Relaxed structures from a DFT study of thiophene adsorbed on fluorinated α-Al2O3(0001), with 15.3 bridging F per nm²

They can include metastable forms and reference structures, such as a clean host or a free molecule. Learned potentials proposed many of the starting structures, and made any amorphous part.

A slab (Al42C4F42H4O42S), relaxed in r2SCAN+rVV10 with the first 28 atoms held:
135
Lattice="12.5758 0 0 -6.2879 10.891 0 0 0 27" pbc="T T F"
F 10.91 0.639 5
F 1.387 1.123 5.001
F 3.873 1.349 5.001
F 6.419 2.195 5.001
F 9.472 2.679 5
F -0.618 2.905 5
F 1.928 3.751 5
F 4.981 4.235 5
F 7.466 4.461 5
F -2.563 5.307 5
F 0.489 5.791 5
F 2.975 6.017 5
F 5.521 6.863 5
F -4.002 7.347 5
F -1.516 7.573 5
F 1.03 8.419 5.001
F 4.082 8.903 5
F 6.568 9.129 5
F -3.462 9.975 5
F -0.409 10.459 5
F 2.077 10.684 5
Al 5.391 1.038 5.824
Al 0.899 2.593 5.824
Al 8.984 4.149 5.824
Al 4.492 5.705 5.824
Al 0.001 7.261 5.824
Al -4.49 8.817 5.824
Al 3.594 10.373 5.824
Al 2.696 0.519 6.153
Al 10.78 2.075 6.153
Al 6.289 3.631 6.153
Al 1.797 5.186 6.153
Al -2.693 6.742 6.152
Al 5.391 8.298 6.152
Al 0.899 9.854 6.152
O 4.28 0.076 7.066
O 6.778 0.556 7.066
O 9.605 0.924 7.066
O -0.212 1.632 7.066
O 2.287 2.111 7.066
O 5.114 2.48 7.066
O 7.873 3.188 7.066
O 10.371 3.668 7.066
O 0.622 4.035 7.066
O 3.382 4.744 7.065
O 5.88 5.224 7.066
O 8.706 5.592 7.066
O -1.11 6.3 7.066
O 1.389 6.78 7.065
O 4.216 7.148 7.066
O 6.975 7.856 7.066
O -3.103 8.336 7.066
O -0.276 8.704 7.066
O 2.484 9.411 7.066
O 4.982 9.891 7.066
O -4.768 10.259 7.066
Al 0.001 0.001 7.88
Al 8.085 1.556 7.88
Al 3.594 3.112 7.882
Al -0.897 4.668 7.885
Al 7.187 6.224 7.88
Al 2.696 7.779 7.88
Al -1.796 9.335 7.88
Al 5.39 1.037 8.426
Al 0.899 2.594 8.426
Al 8.985 4.149 8.426
Al 4.493 5.704 8.425
Al 0.001 7.26 8.425
Al -4.491 8.817 8.426
Al 3.594 10.372 8.425
O 8.362 0.112 9.242
O 11.188 0.482 9.242
O 1.112 0.961 9.242
O 3.871 1.668 9.242
O 6.697 2.038 9.242
O 9.195 2.515 9.24
O -0.622 3.224 9.241
O 2.209 3.594 9.239
O 4.707 4.073 9.242
O 7.464 4.78 9.243
O -2.286 5.15 9.243
O 0.213 5.63 9.241
O 2.973 6.337 9.24
O 5.799 6.706 9.243
O 8.299 7.185 9.242
O -1.52 7.893 9.241
O 1.307 8.262 9.241
O 3.808 8.741 9.243
O 6.565 9.448 9.243
O -3.184 9.818 9.242
O -0.684 10.296 9.243
Al 2.696 0.52 10.164
Al 10.779 2.075 10.16
Al 6.288 3.63 10.163
Al 1.798 5.186 10.162
Al -2.693 6.742 10.16
Al 5.391 8.298 10.163
Al 0.899 9.853 10.162
Al 0.001 0.001 10.476
Al 8.085 1.555 10.475
Al 3.593 3.112 10.478
Al -0.895 4.666 10.486
Al 7.188 6.223 10.475
Al 2.695 7.779 10.474
Al -1.796 9.335 10.475
F 7.057 0.4 11.312
F 9.599 1.241 11.311
F -0.488 1.467 11.313
F 2.565 1.956 11.309
F 5.109 2.799 11.312
F 7.6 3.023 11.312
F -1.939 3.511 11.302
F 0.627 4.341 11.291
F 3.114 4.585 11.308
F 6.16 5.069 11.313
F 8.702 5.911 11.313
F -1.382 6.142 11.307
F 1.666 6.626 11.308
F 4.209 7.467 11.312
F 6.701 7.691 11.312
F -2.825 8.18 11.311
F -0.282 9.021 11.312
F 2.209 9.246 11.312
F 5.261 9.736 11.312
F -4.774 10.578 11.312
F -2.282 10.802 11.312
H -1.891 4.939 14.055
H -0.921 2.496 14.201
C -0.366 3.42 14.238
C -0.841 4.702 14.161
C 0.192 5.669 14.234
H 0.028 6.737 14.18
S 1.335 3.398 14.402
C 1.43 5.104 14.367
H 2.388 5.595 14.437

A slab (Al42C4F42H4O42S), relaxed in r2SCAN+rVV10 with the first 28 atoms held:
135
Lattice="12.5758 0 0 -6.2879 10.891 0 0 0 27" pbc="T T F"
F 10.91 0.639 5
F 1.387 1.123 5.001
F 3.873 1.349 5.001
F 6.419 2.195 5.001
F 9.472 2.679 5
F -0.618 2.905 5
F 1.928 3.751 5
F 4.981 4.235 5
F 7.466 4.461 5
F -2.563 5.307 5
F 0.489 5.791 5
F 2.975 6.017 5
F 5.521 6.863 5
F -4.002 7.347 5
F -1.516 7.573 5
F 1.03 8.419 5.001
F 4.082 8.903 5
F 6.568 9.129 5
F -3.462 9.975 5
F -0.409 10.459 5
F 2.077 10.684 5
Al 5.391 1.038 5.824
Al 0.899 2.593 5.824
Al 8.984 4.149 5.824
Al 4.492 5.705 5.824
Al 0.001 7.261 5.824
Al -4.49 8.817 5.824
Al 3.594 10.373 5.824
Al 2.696 0.519 6.153
Al 10.78 2.075 6.152
Al 6.288 3.631 6.153
Al 1.798 5.186 6.152
Al -2.694 6.742 6.152
Al 5.39 8.298 6.152
Al 0.899 9.854 6.152
O 4.28 0.076 7.066
O 6.779 0.556 7.066
O 9.605 0.924 7.066
O -0.212 1.632 7.065
O 2.287 2.112 7.066
O 5.113 2.48 7.066
O 7.873 3.188 7.066
O 10.371 3.668 7.066
O 0.622 4.036 7.065
O 3.382 4.744 7.066
O 5.88 5.224 7.065
O 8.707 5.592 7.066
O -1.11 6.3 7.065
O 1.388 6.78 7.065
O 4.216 7.148 7.065
O 6.975 7.856 7.066
O -3.103 8.335 7.066
O -0.277 8.704 7.066
O 2.483 9.412 7.066
O 4.982 9.892 7.066
O -4.767 10.259 7.066
Al 0.001 0 7.88
Al 8.085 1.556 7.88
Al 3.593 3.112 7.885
Al -0.897 4.668 7.88
Al 7.187 6.224 7.88
Al 2.696 7.779 7.881
Al -1.796 9.336 7.88
Al 5.39 1.038 8.425
Al 0.9 2.594 8.425
Al 8.984 4.149 8.425
Al 4.491 5.705 8.426
Al 0.001 7.261 8.425
Al -4.491 8.816 8.425
Al 3.594 10.373 8.425
O 8.362 0.113 9.242
O 11.188 0.483 9.242
O 1.112 0.96 9.24
O 3.87 1.668 9.242
O 6.7 2.038 9.239
O 9.198 2.518 9.242
O -0.621 3.224 9.241
O 2.206 3.594 9.24
O 4.707 4.072 9.24
O 7.464 4.78 9.242
O -2.286 5.15 9.242
O 0.214 5.629 9.24
O 2.971 6.339 9.238
O 5.799 6.705 9.242
O 8.299 7.185 9.242
O -1.519 7.892 9.242
O 1.307 8.264 9.242
O 3.808 8.742 9.242
O 6.565 9.447 9.242
O -3.184 9.818 9.242
O -0.684 10.297 9.242
Al 2.695 0.52 10.16
Al 10.781 2.075 10.162
Al 6.289 3.63 10.159
Al 1.798 5.187 10.162
Al -2.694 6.742 10.162
Al 5.39 8.298 10.163
Al 0.9 9.854 10.162
Al 0.001 0 10.474
Al 8.087 1.556 10.474
Al 3.594 3.114 10.485
Al -0.896 4.668 10.474
Al 7.186 6.223 10.476
Al 2.696 7.779 10.477
Al -1.796 9.336 10.475
F 7.058 0.402 11.311
F 9.601 1.244 11.312
F -0.484 1.468 11.312
F 2.559 1.956 11.306
F 5.116 2.787 11.3
F 7.601 3.024 11.312
F -1.923 3.513 11.312
F 0.618 4.354 11.308
F 3.116 4.596 11.29
F 6.16 5.066 11.312
F 8.701 5.91 11.312
F -1.383 6.135 11.312
F 1.661 6.628 11.308
F 4.211 7.467 11.308
F 6.701 7.691 11.312
F -2.823 8.181 11.312
F -0.282 9.024 11.312
F 2.209 9.248 11.312
F 5.261 9.737 11.311
F -4.772 10.579 11.31
F -2.283 10.804 11.312
H 3.639 2.094 14.071
H 1.244 3.182 14.21
C 3.458 3.157 14.169
C 2.168 3.742 14.248
H 5.526 3.928 14.185
C 4.46 4.087 14.227
C 2.218 5.104 14.369
S 3.831 5.669 14.383
H 1.399 5.802 14.442

A slab (Al42C4F42H4O42S), relaxed in r2SCAN+rVV10 with the first 28 atoms held:
135
Lattice="12.5758 0 0 -6.2879 10.891 0 0 0 27" pbc="T T F"
F 10.91 0.639 5
F 1.387 1.123 5.001
F 3.873 1.349 5.001
F 6.419 2.195 5.001
F 9.472 2.679 5
F -0.618 2.905 5
F 1.928 3.751 5
F 4.981 4.235 5
F 7.466 4.461 5
F -2.563 5.307 5
F 0.489 5.791 5
F 2.975 6.017 5
F 5.521 6.863 5
F -4.002 7.347 5
F -1.516 7.573 5
F 1.03 8.419 5.001
F 4.082 8.903 5
F 6.568 9.129 5
F -3.462 9.975 5
F -0.409 10.459 5
F 2.077 10.684 5
Al 5.391 1.038 5.824
Al 0.899 2.593 5.824
Al 8.984 4.149 5.824
Al 4.492 5.705 5.824
Al 0.001 7.261 5.824
Al -4.49 8.817 5.824
Al 3.594 10.373 5.824
Al 2.696 0.519 6.153
Al 10.78 2.075 6.152
Al 6.288 3.631 6.153
Al 1.798 5.186 6.152
Al -2.694 6.742 6.152
Al 5.39 8.298 6.152
Al 0.899 9.854 6.153
O 4.28 0.076 7.066
O 6.779 0.556 7.066
O 9.605 0.924 7.066
O -0.212 1.632 7.066
O 2.287 2.112 7.066
O 5.113 2.48 7.066
O 7.874 3.188 7.065
O 10.372 3.668 7.066
O 0.622 4.036 7.065
O 3.382 4.744 7.066
O 5.88 5.224 7.066
O 8.707 5.592 7.066
O -1.11 6.3 7.066
O 1.388 6.78 7.065
O 4.216 7.148 7.065
O 6.975 7.856 7.066
O -3.103 8.335 7.066
O -0.277 8.704 7.066
O 2.484 9.412 7.066
O 4.982 9.892 7.066
O -4.768 10.259 7.066
Al 0.001 0 7.88
Al 8.085 1.556 7.88
Al 3.594 3.112 7.886
Al -0.897 4.668 7.88
Al 7.187 6.223 7.88
Al 2.696 7.779 7.881
Al -1.796 9.336 7.88
Al 5.39 1.038 8.426
Al 0.9 2.593 8.426
Al 8.984 4.149 8.425
Al 4.491 5.704 8.426
Al 0.001 7.261 8.426
Al -4.491 8.816 8.426
Al 3.594 10.372 8.426
O 8.362 0.113 9.242
O 11.188 0.482 9.243
O 1.111 0.959 9.24
O 3.87 1.669 9.242
O 6.7 2.038 9.24
O 9.198 2.517 9.242
O -0.621 3.224 9.242
O 2.205 3.593 9.241
O 4.706 4.072 9.241
O 7.464 4.78 9.241
O -2.286 5.15 9.243
O 0.214 5.628 9.24
O 2.971 6.339 9.238
O 5.799 6.705 9.242
O 8.299 7.184 9.243
O -1.519 7.892 9.242
O 1.307 8.264 9.24
O 3.808 8.741 9.243
O 6.565 9.446 9.243
O -3.184 9.817 9.242
O -0.684 10.297 9.243
Al 2.696 0.52 10.159
Al 10.781 2.075 10.162
Al 6.289 3.63 10.159
Al 1.798 5.187 10.162
Al -2.694 6.742 10.163
Al 5.389 8.297 10.163
Al 0.899 9.854 10.162
Al 0.001 -0.001 10.475
Al 8.086 1.556 10.475
Al 3.593 3.114 10.487
Al -0.896 4.668 10.476
Al 7.187 6.222 10.475
Al 2.694 7.779 10.476
Al -1.796 9.336 10.476
F 7.057 0.402 11.312
F 9.601 1.244 11.312
F -0.484 1.467 11.313
F 2.558 1.954 11.305
F 5.116 2.787 11.301
F 7.601 3.024 11.311
F -1.923 3.512 11.313
F 0.618 4.353 11.31
F 3.114 4.595 11.293
F 6.161 5.066 11.31
F 8.701 5.91 11.312
F -1.384 6.135 11.312
F 1.659 6.628 11.303
F 4.208 7.467 11.313
F 6.699 7.689 11.313
F -2.824 8.181 11.312
F -0.282 9.024 11.312
F 2.209 9.248 11.311
F 5.262 9.736 11.313
F -4.773 10.577 11.31
F -2.283 10.804 11.313
H 3.966 2.06 14.025
H 5.707 4.032 14.091
C 3.7 3.101 14.155
C 4.638 4.163 14.193
H 1.503 2.952 14.296
C 2.41 3.535 14.296
C 4.042 5.383 14.363
H 4.508 6.354 14.422
S 2.343 5.233 14.479
